Relaxed crystal structures

BPS4 (I-4), relaxed in r2SCANh:
{"group": "I-4", "cell": {"a": 5.337, "c": 8.023}, "sites": [["P", "2a", 0, 0, 0], ["B", "2c", 0, 0.5, 0.25], ["S", "8g", 0.2047, 0.2639, 0.1292]]}

Si3P2S6 (I-43m), relaxed in r2SCANh:
{"group": "I-43m", "cell": {"a": 10.048}, "sites": [["Si", "12d", 0.25, 0.5, 0], ["S", "24g", 0.1373, 0.1373, 0.3835], ["P", "8c", 0.9234, 0.9234, 0.9234]]}

Si3P4S12 (I-43d), relaxed in r2SCANh:
{"group": "I-43d", "cell": {"a": 12.595}, "sites": [["Si", "12a", 0.375, 0, 0.25], ["P", "16c", 0.2209, 0.2209, 0.2209], ["S", "48e", 0.2875, 0.0887, 0.1358]]}

SiS2 (I-42d), relaxed in r2SCANh:
{"group": "I-42d", "cell": {"a": 5.548, "c": 8.677}, "sites": [["Si", "4a", 0, 0, 0], ["S", "8d", 0.2172, 0.25, 0.125]]}

BPS4 (P-43n), relaxed in r2SCANh:
{"group": "P-43n", "cell": {"a": 9.425}, "sites": [["B", "6c", 0.25, 0.5, 0], ["P", "6d", 0.25, 0, 0.5], ["S", "24i", 0.1321, 0.1438, 0.3852]]}

BPS4 (P-4n2), relaxed in r2SCANh:
{"group": "P-4n2", "cell": {"a": 9.664, "c": 5.173}, "sites": [["P", "4g", 0.1693, 0.6693, 0.25], ["B", "4f", 0.8261, 0.6739, 0.25], ["S", "8i", 0.9894, 0.6932, 0.0398], ["S", "8i", 0.1713, 0.829, 0.5132]]}
